Relaxed point defects in MgSe (Pm-3n)

Each is one defect in a periodic cell, named by the atoms that it adds and removes. Nearby atoms may have rearranged, and its site needn't be the most stable one. Unless it was free, the lattice is the bulk crystal's, which may come from another functional.

One Se vacancy (Mg54Se53, charge +2), relaxed in r2SCAN:
107
Lattice="0 -7.3007 -14.6015 -14.6015 0 7.3007 -7.3007 14.6015 0" pbc="T T T"
Se -3.63 -7.29 -12.766
Se -3.631 -0.038 -12.76
Mg -7.307 3.634 -12.786
Mg -9.105 0.047 -11.022
Mg -5.482 -0.004 -10.951
Se -7.279 1.834 -10.953
Se -7.299 5.462 -10.962
Mg -12.777 7.301 -10.953
Se -7.32 -5.485 -10.946
Se -7.325 -1.82 -10.946
Mg -9.151 7.237 -10.905
Se -7.327 9.089 -10.828
Mg -7.309 -3.652 -9.164
Se -10.924 0.121 -9.164
Se -3.685 -0.001 -9.115
Mg -14.602 3.662 -9.139
Mg -7.289 3.651 -9.116
Se -10.983 7.317 -9.119
Mg -10.428 -5.878 -7.299
Se -16.275 -3.659 -7.304
Se -9.278 -3.655 -7.301
Se -5.555 -3.654 -7.305
Se -1.873 -3.647 -7.252
Mg -3.692 -1.828 -7.3
Mg -10.429 -1.434 -7.302
Mg -18.24 1.771 -7.304
Mg -3.664 1.826 -7.297
Mg -10.964 1.944 -7.304
Se -16.419 3.59 -7.313
Se -12.794 3.712 -7.307
Se -9.113 3.703 -7.294
Se -5.476 3.651 -7.288
Mg -18.274 5.346 -7.306
Mg -10.951 5.509 -7.287
Mg -10.983 9.127 -7.287
Se -3.682 -0.016 -5.483
Mg -14.606 3.664 -5.484
Mg -7.294 3.666 -5.463
Se -10.953 7.321 -5.468
Mg -7.305 -3.651 -5.438
Se -10.923 0.125 -5.441
Se -18.228 7.163 -5.441
Mg -7.321 10.937 -5.446
Mg -15.126 -3.651 -5.083
Se -7.324 -1.813 -3.663
Mg -1.852 -0.072 -3.694
Se -14.597 1.827 -3.672
Se -14.576 5.472 -3.651
Mg -5.482 7.295 -3.652
Se -14.628 9.118 -3.661
Mg -12.773 0.038 -3.611
Mg -5.477 0.001 -3.647
Mg -16.454 0.058 -3.601
Mg -9.097 0.05 -3.586
Se -7.269 1.841 -3.627
Se -7.299 5.477 -3.632
Mg -20.079 7.255 -3.61
Mg -16.406 7.256 -3.582
Mg -12.768 7.308 -3.649
Mg -9.126 7.301 -3.647
Se -7.302 9.116 -3.641
Se -7.297 12.763 -3.623
Se -14.627 -1.791 -3.524
Se -10.951 -0.013 -1.813
Se -3.63 0.012 -1.833
Mg -14.59 3.649 -1.845
Mg -7.265 3.665 -1.815
Se -18.262 7.311 -1.814
Se -10.948 7.315 -1.828
Mg -7.318 10.918 -1.815
Mg -14.616 10.953 -1.835
Mg -14.607 -3.653 -1.707
Se -12.738 3.655 -0.057
Mg -10.947 -1.836 0.014
Mg -10.92 1.839 -0.015
Mg -3.648 1.786 0.002
Se -16.432 3.644 -0.047
Se -5.407 3.645 0.024
Se -9.085 3.655 0.003
Mg -18.257 5.47 0.002
Mg -10.919 5.482 -0.03
Mg -3.645 5.496 0
Mg -18.255 9.134 0.015
Mg -10.958 9.143 -0.019
Se -16.429 10.948 -0.006
Se -5.487 10.863 -0.004
Se -12.776 10.969 -0.034
Se -9.133 10.962 0.007
Mg -10.947 12.784 -0.001
Se -20.079 10.955 0.06
Mg -14.576 3.649 1.707
Se -10.954 0.017 1.813
Mg -7.287 3.649 1.834
Se -18.272 7.303 1.816
Se -10.953 7.302 1.805
Mg -14.586 10.951 1.794
Se -14.628 1.783 3.522
Se -14.616 5.508 3.527
Mg -12.777 -0.045 3.609
Mg -9.101 -0.046 3.582
Mg -12.769 7.341 3.602
Mg -16.441 7.361 3.6
Se -14.589 9.137 3.64
Se -14.578 12.766 3.62
Mg -15.122 3.645 5.078
Se -18.225 14.47 5.437
Se -18.223 7.261 5.458

One interstitial Mg atom (Mg55Se54, charge +2), relaxed in r2SCAN:
109
Lattice="0 -7.3007 -14.6015 -14.6015 0 7.3007 -7.3007 14.6015 0" pbc="T T T"
Se -5.531 3.749 -14.499
Mg -7.172 5.59 -13.735
Se -3.626 -7.26 -12.758
Se -3.697 0.006 -12.727
Mg -7.337 3.045 -12.626
Se -7.311 5.421 -11.21
Se -7.306 -5.51 -10.934
Se -7.305 -1.899 -10.943
Mg -12.784 7.286 -10.916
Mg -9.187 7.344 -10.883
Se -7.318 9.084 -10.906
Mg -9.173 -0.158 -10.817
Mg -5.429 -0.164 -10.828
Se -7.299 1.647 -10.628
Mg -7.303 -3.705 -9.095
Se -11.019 -0.059 -9.071
Se -3.594 -0.052 -9.072
Mg -14.564 3.622 -9.121
Se -18.263 7.274 -9.11
Se -10.969 7.268 -9.082
Mg -7.299 3.624 -9.029
Mg -10.949 -5.478 -7.301
Se -12.799 -3.702 -7.27
Se -9.129 -3.675 -7.274
Se -5.481 -3.671 -7.274
Se -1.823 -3.687 -7.256
Se -16.429 -3.629 -7.281
Mg -18.156 1.777 -7.254
Mg -10.952 1.794 -7.272
Mg -3.649 1.809 -7.282
Se -16.408 3.612 -7.279
Se -12.783 3.616 -7.269
Se -9.139 3.662 -7.285
Se -5.465 3.675 -7.282
Mg -18.081 5.499 -7.299
Mg -10.966 9.11 -7.253
Mg -10.974 -1.869 -7.236
Mg -3.644 -1.865 -7.246
Mg -10.989 5.457 -7.244
Mg -14.615 -3.651 -5.451
Se -3.664 -0.009 -5.455
Mg -7.302 3.643 -5.451
Se -18.368 7.266 -5.473
Mg -7.289 10.957 -5.456
Mg -7.302 -3.652 -5.449
Se -10.938 -0.019 -5.447
Mg -14.57 3.618 -5.422
Se -10.983 7.28 -5.436
Mg -1.833 0.02 -3.662
Se -7.3 9.097 -3.653
Se -14.598 -1.853 -3.627
Se -7.288 -1.835 -3.617
Mg -16.413 -0.018 -3.624
Mg -12.764 -0.019 -3.625
Mg -9.122 -0.013 -3.615
Mg -5.481 -0.003 -3.634
Se -14.596 1.801 -3.615
Se -7.3 1.815 -3.64
Se -14.62 5.467 -3.635
Se -7.31 5.468 -3.633
Mg -16.452 7.275 -3.64
Mg -12.804 7.31 -3.613
Mg -9.14 7.271 -3.647
Mg -5.473 7.263 -3.647
Se -14.649 9.11 -3.638
Se -7.301 12.781 -3.581
Mg -20.055 7.343 -3.544
Mg -7.304 10.885 -1.891
Mg -14.607 -3.645 -1.78
Se -10.951 0.002 -1.798
Se -3.633 0.017 -1.804
Mg -14.6 3.643 -1.801
Mg -7.315 3.635 -1.816
Se -18.24 7.287 -1.783
Se -10.938 7.362 -1.794
Mg -14.635 10.934 -1.823
Mg -10.946 -1.821 0.014
Mg -10.969 1.846 0.005
Mg -3.661 1.87 -0.005
Se -16.422 3.617 0.024
Se -12.773 3.699 0.02
Se -9.132 3.658 0.008
Se -5.492 3.658 0.01
Mg -10.929 5.505 0.023
Mg -3.675 5.481 0.026
Mg -18.24 9.131 0.046
Mg -11.009 9.13 0.041
Se -20.068 10.948 0.027
Se -12.775 10.947 0.016
Se -16.417 10.953 0.029
Mg -11.117 12.861 0.025
Mg -18.206 5.462 0.051
Se -9.038 11.171 0.108
Se -10.953 0.011 1.833
Mg -14.595 3.648 1.842
Mg -7.317 3.592 1.825
Se -18.24 7.294 1.855
Se -10.877 7.349 1.867
Mg -14.622 10.937 1.861
Mg -12.771 0.015 3.633
Mg -9.129 -0.023 3.645
Se -14.599 1.82 3.676
Se -14.603 5.475 3.658
Mg -16.424 7.297 3.679
Mg -12.778 7.292 3.657
Se -14.595 9.111 3.665
Se -14.597 12.757 3.677
Mg -14.604 3.667 5.487
Se -18.272 7.325 5.506
